Relaxed structures from a DFT study of these cases:
- Mo(C6H6)2 adsorbed on a full inhibitor layer of bis(dimethylamino)dimethylsilane (bound by SiMe2(NMe2)2 → SiC6H17N2* + ½ H2; 2.0 per nm²) on bare Mo(110)
- the reaction Mo(C6H6)2 → C12H11Mo* + H* (by C-H scission) at a full inhibitor layer of bis(dimethylamino)dimethylsilane (bound by SiMe2(NMe2)2 → SiC6H17N2* + ½ H2; 2.0 per nm²) on bare Mo(110)
- the reaction [C6H17N2Si]* + Mo(C6H6)2 → [C6H17N2Si]Mo(C6H6)* + C6H6 at a full inhibitor layer of bis(dimethylamino)dimethylsilane (bound by SiMe2(NMe2)2 → SiC6H17N2* + ½ H2; 2.0 per nm²) on bare Mo(110)
- Mo(C6H6)2 adsorbed on a full inhibitor layer of bis(dimethylamino)dimethylsilane (bound by SiMe2(NMe2)2 → SiC6H17N2* + ½ H2; 2.0 per nm²), less one molecule per cell, on bare Mo(110)
- the reaction Mo(C6H6)2 → C12H11Mo* + H* (by C-H scission) at a full inhibitor layer of bis(dimethylamino)dimethylsilane (bound by SiMe2(NMe2)2 → SiC6H17N2* + ½ H2; 2.0 per nm²), less one molecule per cell, on bare Mo(110)

They can include metastable forms and reference structures, such as a clean host or a free molecule. Learned potentials proposed many of the starting structures, and made any amorphous part.

A slab (C18H51Mo88N6Si3), relaxed in r2SCAN+rVV10 with the first 44 atoms held:
166
Lattice="12.9631 0 0 -6.1003 11.8623 0 0 0 27.5" pbc="T T F"
Mo 6.482 0 6
Mo 9.15 0.539 6
Mo 11.819 1.078 6
Mo 1.525 1.618 6
Mo 4.194 2.157 6
Mo 6.863 2.696 6
Mo 9.532 3.235 6
Mo -0.762 3.774 6
Mo 1.906 4.314 6
Mo 4.575 4.853 6
Mo 7.244 5.392 6
Mo -3.05 5.931 6
Mo -0.381 6.47 6
Mo 2.288 7.01 6
Mo 4.957 7.549 6
Mo 7.625 8.088 6
Mo -2.669 8.627 6
Mo 0 9.166 6
Mo 2.669 9.706 6
Mo 5.338 10.245 6
Mo -4.957 10.784 6
Mo -2.288 11.323 6
Mo 0 0 8.223
Mo 2.669 0.539 8.223
Mo 5.338 1.078 8.223
Mo 8.007 1.618 8.223
Mo 10.676 2.157 8.223
Mo 0.381 2.696 8.223
Mo 3.05 3.235 8.223
Mo 5.719 3.774 8.223
Mo 8.388 4.314 8.223
Mo -1.906 4.853 8.223
Mo 0.763 5.392 8.223
Mo 3.431 5.931 8.223
Mo 6.1 6.47 8.223
Mo 8.769 7.01 8.223
Mo -1.525 7.549 8.223
Mo 1.144 8.088 8.223
Mo 3.813 8.627 8.223
Mo 6.482 9.166 8.223
Mo -3.813 9.706 8.223
Mo -1.144 10.245 8.223
Mo 1.525 10.784 8.223
Mo 4.194 11.323 8.223
Mo 4.195 2.157 10.443
Mo -0.383 6.465 10.44
Mo 5.353 10.229 10.441
Mo -4.971 10.797 10.438
Mo 6.489 0.008 10.456
Mo 9.163 0.545 10.48
Mo 11.81 1.073 10.473
Mo 1.533 1.614 10.454
Mo 6.863 2.704 10.451
Mo 9.524 3.229 10.472
Mo -0.786 3.761 10.459
Mo 1.904 4.316 10.453
Mo 4.581 4.856 10.468
Mo 7.276 5.405 10.461
Mo -3.045 5.941 10.477
Mo 2.284 7.011 10.46
Mo 4.942 7.543 10.466
Mo 7.631 8.085 10.483
Mo -2.678 8.622 10.477
Mo 0.002 9.16 10.461
Mo 2.667 9.722 10.455
Mo -2.28 11.315 10.456
Mo 5.672 3.791 12.547
Mo 0.002 0.004 12.577
Mo 2.679 0.575 12.574
Mo 5.325 1.098 12.584
Mo 7.976 1.654 12.632
Mo 0.402 2.711 12.572
Mo 3.057 3.236 12.607
Mo 8.403 4.351 12.598
Mo -1.925 4.825 12.585
Mo 0.796 5.359 12.558
Mo 6.067 6.485 12.626
Mo -1.5 7.514 12.634
Mo 1.137 8.066 12.575
Mo 3.845 8.56 12.596
Mo 6.516 9.219 12.561
Mo -3.746 9.723 12.621
Mo -1.144 10.321 12.624
Mo 1.542 10.729 12.636
Mo 4.138 11.305 12.621
Mo 10.733 2.125 12.727
Mo 3.403 5.898 12.687
Mo 8.7 7.063 12.75
C 4.338 6.87 14.477
H 5.481 6.778 14.578
H 4.165 7.982 14.638
C -2.632 10.095 14.601
C 3.041 11.061 14.609
H -1.533 10.353 14.694
H 1.943 10.815 14.723
H 8.904 3.685 14.845
H -2.329 5.58 14.944
H 5.66 11.51 14.922
N 7.94 1.817 15.017
N -1.393 7.468 15.007
H 7.783 9.647 14.997
H -0.047 1.001 15.071
N 10.884 1.591 15.149
H 5.833 1.833 15.138
H 7.136 3.752 15.05
H -0.569 5.547 15.133
H 0.721 7.412 15.085
H 3.521 10.226 15.126
H -3.095 10.94 15.129
N 8.642 7.695 15.197
H 6.615 8.318 15.172
H 0.024 9.039 15.285
C 11.956 0.601 15.432
C 8.046 3.235 15.371
H 1.936 4.537 15.358
C -1.481 6.067 15.441
H 6.56 0.251 15.453
Si 9.318 0.788 15.51
C -0.107 7.985 15.533
Si -2.756 8.508 15.519
C 7.587 8.697 15.505
C 6.679 1.321 15.62
H -0.749 3.139 15.62
H 4.626 3.909 15.692
H 10.521 3.572 15.838
H 7.312 6.183 15.766
H 9.002 5.705 15.854
C 11.242 2.772 15.961
C 8.314 6.522 16.034
Si 4.065 6.236 16.244
C 1.775 4.783 16.414
H 12.051 0.413 16.513
H 8.171 3.391 16.456
C 4.912 4.593 16.498
H 5.998 4.665 16.509
H -1.587 5.973 16.535
H 0.696 4.841 16.589
H -0.039 7.841 16.62
H 3.574 8.937 16.598
H 7.515 8.873 16.589
H 6.645 1.539 16.696
N 2.407 6.047 16.759
H 11.314 2.513 17.027
H 2.153 3.942 17.02
H 8.323 6.777 17.102
H 5.197 9.472 17.072
N 4.817 7.395 17.3
C 4.381 8.773 17.315
C 9.233 0.606 17.382
H 4.595 4.146 17.445
C -2.624 8.702 17.387
H -1.728 9.269 17.646
H 2.275 11.852 17.661
H 10.124 0.105 17.767
H -3.478 9.261 17.778
H 9.141 1.561 17.907
H -2.582 7.749 17.921
C 2.075 6.415 18.124
H 0.984 6.466 18.239
H 3.994 9.061 18.304
H 5.96 6.032 18.413
H 2.486 7.389 18.385
C 5.592 7.056 18.47
H 6.465 7.719 18.565
H 2.44 5.681 18.866
H 5.008 7.157 19.399

A slab (C24H57Mo89N6Si3), relaxed in r2SCAN+rVV10 with the first 44 atoms held:
179
Lattice="12.9631 0 0 -6.1003 11.8623 0 0 0 30" pbc="T T F"
Mo 6.482 0 6
Mo 9.15 0.539 6
Mo 11.819 1.078 6
Mo 1.525 1.618 6
Mo 4.194 2.157 6
Mo 6.863 2.696 6
Mo 9.532 3.235 6
Mo -0.762 3.774 6
Mo 1.906 4.314 6
Mo 4.575 4.853 6
Mo 7.244 5.392 6
Mo -3.05 5.931 6
Mo -0.381 6.47 6
Mo 2.288 7.01 6
Mo 4.957 7.549 6
Mo 7.625 8.088 6
Mo -2.669 8.627 6
Mo 0 9.166 6
Mo 2.669 9.706 6
Mo 5.338 10.245 6
Mo -4.957 10.784 6
Mo -2.288 11.323 6
Mo 0 0 8.223
Mo 2.669 0.539 8.223
Mo 5.338 1.078 8.223
Mo 8.007 1.618 8.223
Mo 10.676 2.157 8.223
Mo 0.381 2.696 8.223
Mo 3.05 3.235 8.223
Mo 5.719 3.774 8.223
Mo 8.388 4.314 8.223
Mo -1.906 4.853 8.223
Mo 0.763 5.392 8.223
Mo 3.431 5.931 8.223
Mo 6.1 6.47 8.223
Mo 8.769 7.01 8.223
Mo -1.525 7.549 8.223
Mo 1.144 8.088 8.223
Mo 3.813 8.627 8.223
Mo 6.482 9.166 8.223
Mo -3.813 9.706 8.223
Mo -1.144 10.245 8.223
Mo 1.525 10.784 8.223
Mo 4.194 11.323 8.223
Mo 6.875 2.696 10.431
Mo -0.381 6.458 10.439
Mo 2.273 7.03 10.426
Mo 5.351 10.234 10.442
Mo -4.975 10.794 10.431
Mo 6.473 0.006 10.454
Mo 9.161 0.54 10.474
Mo 11.812 1.073 10.467
Mo 1.555 1.641 10.48
Mo 4.206 2.18 10.482
Mo 9.522 3.221 10.48
Mo -0.778 3.753 10.467
Mo 1.924 4.325 10.486
Mo 4.563 4.843 10.468
Mo 7.259 5.399 10.463
Mo -3.039 5.931 10.466
Mo 4.942 7.55 10.459
Mo 7.63 8.095 10.459
Mo -2.682 8.616 10.476
Mo -0.012 9.164 10.452
Mo 2.665 9.715 10.455
Mo -2.295 11.316 10.466
Mo 2.682 0.569 12.544
Mo 0.795 5.366 12.545
Mo 5.341 1.088 12.57
Mo 7.98 1.635 12.634
Mo 0.381 2.706 12.56
Mo 5.669 3.825 12.592
Mo 8.401 4.332 12.587
Mo -1.93 4.804 12.585
Mo 3.43 5.914 12.641
Mo 6.154 6.53 12.555
Mo -1.495 7.498 12.627
Mo 1.157 8.055 12.559
Mo 3.816 8.592 12.585
Mo 6.493 9.181 12.573
Mo -3.774 9.696 12.623
Mo -1.165 10.293 12.631
Mo 1.527 10.707 12.606
Mo 4.145 11.308 12.609
Mo 6.86 11.843 12.562
Mo 10.716 2.099 12.735
Mo 8.74 7.034 12.739
Mo 3.104 3.275 12.931
H 5.492 4.638 14.549
C 4.356 4.698 14.474
H 4.188 5.826 14.598
C -2.73 9.951 14.621
C 3.056 10.813 14.575
H -1.658 10.287 14.725
H 1.957 10.549 14.657
H 0.524 2.41 14.857
H -2.131 5.452 14.935
H 2.117 0.646 14.964
H -0.155 0.665 15.006
N 7.903 1.55 15.027
H 8.799 3.449 15.025
N -1.376 7.424 15.013
H 7.633 9.335 15.036
H 5.81 1.537 15.115
H -0.384 5.586 15.108
N 8.643 7.455 15.133
H 0.716 7.691 15.053
H 3.513 9.952 15.088
H 5.498 11.257 15.098
H 7.047 3.449 15.184
H 6.579 7.914 15.172
H -3.263 10.727 15.174
H 0.437 11.79 15.217
N 10.806 1.368 15.276
N 2.56 2.656 15.297
H 3.811 0.953 15.414
C -1.333 6.02 15.432
H -0.195 9.161 15.368
C 11.879 0.369 15.509
Si 9.268 0.513 15.541
C 6.648 0.964 15.54
C 7.957 2.938 15.504
H 0.947 4.008 15.472
H 2.188 6.274 15.46
Si -2.815 8.353 15.509
C 7.523 8.355 15.518
C 2.783 1.245 15.611
C 1.161 2.949 15.58
H 9.134 5.445 15.594
H 7.424 5.832 15.646
C -0.174 8.091 15.561
H -1.229 3.232 15.654
C 8.423 6.207 15.891
Si 3.698 3.859 15.961
C 11.054 2.54 16.146
H 10.14 3.082 16.358
H -1.438 5.902 16.525
C 1.988 6.08 16.52
H 12.09 0.255 16.583
H 6.594 1.027 16.633
H 0.869 2.6 16.582
H 8.044 3.005 16.601
H -0.08 7.915 16.641
H 7.47 8.483 16.606
H 2.521 1.01 16.655
H 0.923 5.9 16.673
H 5.051 8.627 16.826
H 5.893 3.171 16.895
N 2.772 4.969 17.02
H 8.483 6.377 16.974
H 2.191 7.105 17.031
H 11.481 2.226 17.107
C 4.859 3.12 17.217
C 9.124 0.3 17.404
H 6.316 6.527 17.423
C -2.731 8.53 17.382
H 4.64 2.084 17.481
H -1.911 9.2 17.651
H 2.183 11.519 17.672
C 4.939 8.176 17.805
H -3.646 8.97 17.784
H 3.927 11.69 17.8
H 8.996 1.249 17.933
H -2.568 7.586 17.909
H 4.786 3.747 18.113
H 1.082 4.34 18.135
C 5.642 6.977 18.137
C 2.164 4.47 18.252
Mo 3.523 6.571 18.341
H 3.383 9.554 18.434
H 2.617 3.534 18.575
C 3.992 8.708 18.724
H 2.27 5.194 19.133
C 5.456 6.369 19.415
H 5.986 5.458 19.672
C 3.766 8.086 19.978
C 4.496 6.908 20.31
H 3.015 8.473 20.654
H 4.285 6.396 21.241

A slab (C24H46Mo89N4Si2), relaxed in r2SCAN+rVV10 with the first 44 atoms held:
165
Lattice="12.9631 0 0 -6.1003 11.8623 0 0 0 25" pbc="T T F"
Mo 6.482 0 6
Mo 9.15 0.539 6
Mo 11.819 1.078 6
Mo 1.525 1.618 6
Mo 4.194 2.157 6
Mo 6.863 2.696 6
Mo 9.532 3.235 6
Mo -0.762 3.774 6
Mo 1.906 4.314 6
Mo 4.575 4.853 6
Mo 7.244 5.392 6
Mo -3.05 5.931 6
Mo -0.381 6.47 6
Mo 2.288 7.01 6
Mo 4.957 7.549 6
Mo 7.625 8.088 6
Mo -2.669 8.627 6
Mo 0 9.166 6
Mo 2.669 9.706 6
Mo 5.338 10.245 6
Mo -4.957 10.784 6
Mo -2.288 11.323 6
Mo 0 0 8.223
Mo 2.669 0.539 8.223
Mo 5.338 1.078 8.223
Mo 8.007 1.618 8.223
Mo 10.676 2.157 8.223
Mo 0.381 2.696 8.223
Mo 3.05 3.235 8.223
Mo 5.719 3.774 8.223
Mo 8.388 4.314 8.223
Mo -1.906 4.853 8.223
Mo 0.763 5.392 8.223
Mo 3.431 5.931 8.223
Mo 6.1 6.47 8.223
Mo 8.769 7.01 8.223
Mo -1.525 7.549 8.223
Mo 1.144 8.088 8.223
Mo 3.813 8.627 8.223
Mo 6.482 9.166 8.223
Mo -3.813 9.706 8.223
Mo -1.144 10.245 8.223
Mo 1.525 10.784 8.223
Mo 4.194 11.323 8.223
Mo 6.878 2.705 10.428
Mo 1.897 4.325 10.44
Mo 2.265 7.023 10.42
Mo 5.359 10.239 10.435
Mo 6.496 0.015 10.458
Mo 9.171 0.554 10.476
Mo 11.823 1.074 10.453
Mo 1.549 1.622 10.468
Mo 4.221 2.16 10.455
Mo 9.515 3.223 10.476
Mo -0.789 3.759 10.467
Mo 4.582 4.856 10.476
Mo 7.239 5.383 10.471
Mo -3.039 5.939 10.48
Mo -0.396 6.47 10.452
Mo 4.935 7.538 10.485
Mo 7.625 8.084 10.468
Mo -2.669 8.634 10.475
Mo -0.007 9.157 10.452
Mo 2.679 9.716 10.457
Mo -4.95 10.791 10.459
Mo -2.295 11.318 10.465
Mo 5.399 1.12 12.534
Mo 1.124 8.084 12.54
Mo 2.679 0.58 12.632
Mo 0.346 2.652 12.574
Mo 8.385 4.326 12.604
Mo -1.931 4.832 12.572
Mo 0.783 5.39 12.561
Mo 3.376 5.974 12.634
Mo 8.787 7.042 12.589
Mo 3.802 8.64 12.568
Mo 6.501 9.186 12.554
Mo -1.148 10.293 12.583
Mo 1.556 10.724 12.608
Mo 4.19 11.338 12.595
Mo 6.872 11.838 12.578
Mo 7.995 1.649 12.668
Mo 3.06 3.199 12.7
Mo 5.71 3.808 12.656
Mo -1.55 7.529 12.724
Mo -3.772 9.683 12.684
Mo 10.73 2.104 12.781
Mo 6.09 6.479 12.809
C 1.679 3.298 14.434
H 6.545 7.345 14.469
C -2.596 10.367 14.527
H -1.494 10.69 14.532
H 0.621 2.948 14.605
H 2.118 10.522 14.648
C 3.198 10.842 14.554
C 2.731 2.327 14.729
Mo 4.425 5.098 14.698
H 1.133 5.407 14.707
C 1.957 4.684 14.869
H 5.822 1.099 15.012
H 2.374 1.308 14.955
H 0.643 7.258 15.031
H -3.043 11.258 15.001
N 7.893 1.473 15.076
H 3.713 10.022 15.075
H 5.743 11.514 15.145
H -0.064 1.067 15.209
N 10.827 1.536 15.201
H 8.514 3.491 15.156
H -1.221 5.614 15.246
C 5.889 6.652 15.19
N -1.419 7.713 15.214
H 0.291 8.97 15.248
H 7.761 9.71 15.22
H 4.176 8.005 15.259
H 6.799 3.223 15.446
H 0.675 11.537 15.381
Si 9.357 0.552 15.514
C 11.961 0.648 15.586
C 6.703 0.745 15.563
C 7.797 2.829 15.647
C 3.824 2.863 15.563
H 10.347 3.564 15.622
H -2.851 6.211 15.622
C -0.004 7.967 15.564
H 7.556 5.368 15.655
H 4.626 2.187 15.812
C -1.786 6.394 15.771
C 4.756 7.288 15.83
Si -2.455 9.072 15.838
H -0.943 3.121 15.9
C 10.99 2.775 15.999
C 2.643 4.899 16.115
C 6.663 5.816 16.07
C 7.823 9.369 16.26
C 3.582 3.917 16.482
N -3.975 8.517 16.456
H 6.909 8.809 16.487
H 6.54 0.927 16.635
H 0.177 7.855 16.642
H 12.034 0.555 16.678
H 7.973 2.83 16.734
H 2.446 5.766 16.73
H -1.539 6.331 16.842
H -5.125 10.259 16.915
H -0.611 10.325 17.024
H 10.79 2.6 17.065
C 4.554 7.218 17.219
C -1.539 9.827 17.308
C 9.285 0.221 17.366
H 4.192 4.044 17.37
C 6.394 5.704 17.425
H 2.309 11.468 17.588
H 3.748 7.801 17.654
H -2.195 10.586 17.748
H 4.058 11.51 17.687
C -3.972 7.977 17.81
H 9.228 1.114 17.991
H 7.03 5.071 18.035
C 5.348 6.423 18.025
H -3.124 7.31 17.968
H 8.077 7.404 17.979
H -1.301 9.111 18.099
H -3.925 8.769 18.574
H 5.177 6.362 19.093

A slab (C24H46Mo89N4Si2), relaxed in r2SCAN+rVV10 with the first 44 atoms held:
165
Lattice="12.9631 0 0 -6.1003 11.8623 0 0 0 25" pbc="T T F"
Mo 6.482 0 6
Mo 9.15 0.539 6
Mo 11.819 1.078 6
Mo 1.525 1.618 6
Mo 4.194 2.157 6
Mo 6.863 2.696 6
Mo 9.532 3.235 6
Mo -0.762 3.774 6
Mo 1.906 4.314 6
Mo 4.575 4.853 6
Mo 7.244 5.392 6
Mo -3.05 5.931 6
Mo -0.381 6.47 6
Mo 2.288 7.01 6
Mo 4.957 7.549 6
Mo 7.625 8.088 6
Mo -2.669 8.627 6
Mo 0 9.166 6
Mo 2.669 9.706 6
Mo 5.338 10.245 6
Mo -4.957 10.784 6
Mo -2.288 11.323 6
Mo 0 0 8.223
Mo 2.669 0.539 8.223
Mo 5.338 1.078 8.223
Mo 8.007 1.618 8.223
Mo 10.676 2.157 8.223
Mo 0.381 2.696 8.223
Mo 3.05 3.235 8.223
Mo 5.719 3.774 8.223
Mo 8.388 4.314 8.223
Mo -1.906 4.853 8.223
Mo 0.763 5.392 8.223
Mo 3.431 5.931 8.223
Mo 6.1 6.47 8.223
Mo 8.769 7.01 8.223
Mo -1.525 7.549 8.223
Mo 1.144 8.088 8.223
Mo 3.813 8.627 8.223
Mo 6.482 9.166 8.223
Mo -3.813 9.706 8.223
Mo -1.144 10.245 8.223
Mo 1.525 10.784 8.223
Mo 4.194 11.323 8.223
Mo 4.223 2.16 10.45
Mo 6.875 2.696 10.423
Mo 1.898 4.328 10.438
Mo -0.39 6.475 10.447
Mo 2.271 7.019 10.413
Mo 5.359 10.235 10.436
Mo 6.488 0.001 10.469
Mo 9.17 0.547 10.475
Mo 11.822 1.074 10.458
Mo 1.55 1.628 10.47
Mo 9.515 3.219 10.468
Mo -0.79 3.763 10.467
Mo 4.586 4.852 10.478
Mo 7.24 5.383 10.467
Mo -3.038 5.942 10.475
Mo 4.937 7.536 10.486
Mo 7.627 8.085 10.476
Mo -2.659 8.641 10.481
Mo -0.003 9.16 10.454
Mo 2.678 9.713 10.457
Mo -4.955 10.794 10.454
Mo -2.29 11.317 10.468
Mo 5.381 1.095 12.536
Mo -1.928 4.81 12.545
Mo 1.121 8.084 12.544
Mo 2.665 0.61 12.602
Mo 0.345 2.667 12.582
Mo 8.383 4.299 12.586
Mo 0.785 5.408 12.565
Mo 3.375 5.973 12.643
Mo 8.77 7.007 12.585
Mo 3.798 8.636 12.573
Mo 6.5 9.191 12.56
Mo -3.8 9.711 12.635
Mo 1.546 10.702 12.61
Mo 4.19 11.331 12.597
Mo 6.864 11.847 12.586
Mo 7.999 1.645 12.654
Mo 3.064 3.214 12.704
Mo 5.707 3.804 12.654
Mo -1.514 7.539 12.73
Mo -1.178 10.245 12.685
Mo 10.726 2.108 12.784
Mo 6.078 6.478 12.797
C 1.686 3.323 14.436
H 6.545 7.365 14.43
C 3.175 10.844 14.55
H 0.623 2.991 14.615
C -2.404 10.222 14.608
H 2.092 10.537 14.648
C 2.73 2.349 14.745
Mo 4.442 5.107 14.707
H 1.196 5.47 14.659
H -3.529 10.059 14.651
C 1.992 4.718 14.838
H 9.512 5.94 14.893
H 8.927 7.638 14.932
H 5.807 1.235 14.95
H 2.381 1.322 14.956
N 7.885 1.497 15.038
H -2.325 11.241 15.022
H 8.54 3.501 15.134
N -1.93 7.379 15.129
H 3.676 10.025 15.085
H 5.724 11.495 15.114
H -0.08 1.047 15.206
N 10.815 1.521 15.209
C 5.894 6.676 15.17
H 4.196 8.045 15.22
H 0.587 11.601 15.236
H -1.167 5.424 15.344
H 6.814 3.259 15.4
C -3.31 6.923 15.365
Si 9.33 0.555 15.505
C 6.664 0.796 15.481
C 11.944 0.62 15.574
C 3.811 2.88 15.6
C 7.804 2.85 15.613
H 0.683 9.129 15.587
H 10.35 3.542 15.681
H 7.506 5.325 15.653
H -0.009 6.71 15.693
C -1.047 6.409 15.807
C 4.784 7.35 15.809
H 4.596 2.195 15.88
H -0.939 3.08 15.93
Si -1.772 9.039 15.872
C 10.992 2.74 16.031
C 2.655 4.945 16.099
C 6.653 5.842 16.066
H -4.474 9.903 16.35
H 9.42 6.842 16.435
C -0.002 9.227 16.434
C 3.57 3.952 16.497
H 6.5 0.929 16.561
H 12.019 0.504 16.664
H 7.965 2.846 16.702
H 2.459 5.825 16.696
H -1.291 6.329 16.878
H 0.132 10.212 16.886
H 10.801 2.542 17.095
C 4.603 7.331 17.199
H 0.281 8.484 17.183
N -2.748 9.141 17.304
C -4.162 9.472 17.302
C 9.218 0.242 17.357
H 4.174 4.085 17.39
C 6.429 5.807 17.436
H 8.17 8.589 17.49
H 3.802 7.93 17.622
H 2.267 11.449 17.559
H 4.007 11.58 17.715
H 9.096 1.141 17.967
C 5.412 6.566 18.026
H 7.068 5.185 18.055
H -4.382 10.206 18.088
H -1.292 8.364 18.613
C -2.358 8.58 18.583
H -2.902 7.647 18.806
H 5.263 6.556 19.098
H -2.581 9.283 19.397

A slab (C12H34Mo88N4Si2), relaxed in r2SCAN+rVV10 with the first 44 atoms held:
140
Lattice="12.9631 0 0 -6.1003 11.8623 0 0 0 25" pbc="T T F"
Mo 6.482 0 6
Mo 9.15 0.539 6
Mo 11.819 1.078 6
Mo 1.525 1.618 6
Mo 4.194 2.157 6
Mo 6.863 2.696 6
Mo 9.532 3.235 6
Mo -0.762 3.774 6
Mo 1.906 4.314 6
Mo 4.575 4.853 6
Mo 7.244 5.392 6
Mo -3.05 5.931 6
Mo -0.381 6.47 6
Mo 2.288 7.01 6
Mo 4.957 7.549 6
Mo 7.625 8.088 6
Mo -2.669 8.627 6
Mo 0 9.166 6
Mo 2.669 9.706 6
Mo 5.338 10.245 6
Mo -4.957 10.784 6
Mo -2.288 11.323 6
Mo 0 0 8.223
Mo 2.669 0.539 8.223
Mo 5.338 1.078 8.223
Mo 8.007 1.618 8.223
Mo 10.676 2.157 8.223
Mo 0.381 2.696 8.223
Mo 3.05 3.235 8.223
Mo 5.719 3.774 8.223
Mo 8.388 4.314 8.223
Mo -1.906 4.853 8.223
Mo 0.763 5.392 8.223
Mo 3.431 5.931 8.223
Mo 6.1 6.47 8.223
Mo 8.769 7.01 8.223
Mo -1.525 7.549 8.223
Mo 1.144 8.088 8.223
Mo 3.813 8.627 8.223
Mo 6.482 9.166 8.223
Mo -3.813 9.706 8.223
Mo -1.144 10.245 8.223
Mo 1.525 10.784 8.223
Mo 4.194 11.323 8.223
Mo 4.198 2.158 10.448
Mo 6.863 2.697 10.443
Mo 7.249 5.396 10.449
Mo -0.378 6.469 10.446
Mo 5.355 10.234 10.437
Mo 6.481 -0.001 10.467
Mo 9.161 0.545 10.477
Mo 11.811 1.067 10.475
Mo 1.534 1.618 10.466
Mo 9.52 3.224 10.457
Mo -0.781 3.761 10.467
Mo 1.904 4.318 10.46
Mo 4.576 4.852 10.46
Mo -3.038 5.946 10.467
Mo 2.284 7.008 10.453
Mo 4.949 7.549 10.468
Mo 7.633 8.093 10.471
Mo -2.657 8.637 10.477
Mo 0.005 9.156 10.457
Mo 2.669 9.718 10.459
Mo -4.967 10.786 10.455
Mo -2.28 11.315 10.463
Mo -1.907 4.815 12.547
Mo 2.68 0.584 12.557
Mo 5.326 1.11 12.578
Mo 7.977 1.673 12.639
Mo 0.403 2.708 12.571
Mo 3.049 3.247 12.621
Mo 5.678 3.814 12.551
Mo 8.389 4.328 12.58
Mo 0.783 5.381 12.596
Mo 3.417 5.931 12.606
Mo 6.09 6.48 12.594
Mo 8.757 6.999 12.6
Mo 1.135 8.064 12.572
Mo 3.815 8.602 12.58
Mo 6.485 9.17 12.588
Mo -3.809 9.702 12.618
Mo 1.532 10.73 12.629
Mo 4.148 11.313 12.624
Mo 6.844 11.842 12.59
Mo 10.717 2.13 12.742
Mo -1.51 7.541 12.726
Mo -1.175 10.26 12.674
H -3.529 9.927 14.645
C -2.435 10.232 14.58
C 3.042 11.071 14.607
H 1.941 10.846 14.704
H 8.702 3.771 14.919
H 9.562 5.97 14.945
N 7.869 1.823 15.016
H 8.981 7.66 14.992
H -2.46 11.25 15.004
H 5.642 11.581 15.026
H -0.096 1.099 15.098
N 10.824 1.656 15.131
H 5.762 1.812 15.112
N -1.863 7.414 15.1
H 6.951 3.709 15.228
H 3.491 10.236 15.164
H 6.5 0.211 15.295
H -1.097 5.46 15.306
C -3.236 6.956 15.4
H 0.773 9.107 15.392
C 11.915 0.703 15.479
Si 9.275 0.814 15.5
C 7.908 3.23 15.455
H 0.098 6.727 15.538
C 6.607 1.262 15.558
H 10.455 3.688 15.649
H -0.822 3.196 15.665
C -0.936 6.452 15.738
Si -1.671 9.087 15.812
C 11.126 2.877 15.912
C 0.128 9.299 16.253
H 8.096 3.323 16.535
H -3.417 6.884 16.481
H -4.285 10.07 16.485
H 12.005 0.583 16.567
H 6.55 1.384 16.648
H 0.3 10.323 16.591
H -1.106 6.396 16.824
H 11.068 2.684 16.992
H 0.441 8.633 17.059
N -2.545 9.204 17.307
C 9.19 0.613 17.368
C -3.939 9.596 17.403
H 8.366 8.737 17.606
H 2.233 11.851 17.63
H 10.078 0.1 17.744
H 9.095 1.555 17.915
H -4.075 10.313 18.222
H -1.032 8.371 18.515
C -2.088 8.632 18.558
H -2.651 7.722 18.824
H -2.224 9.345 19.382
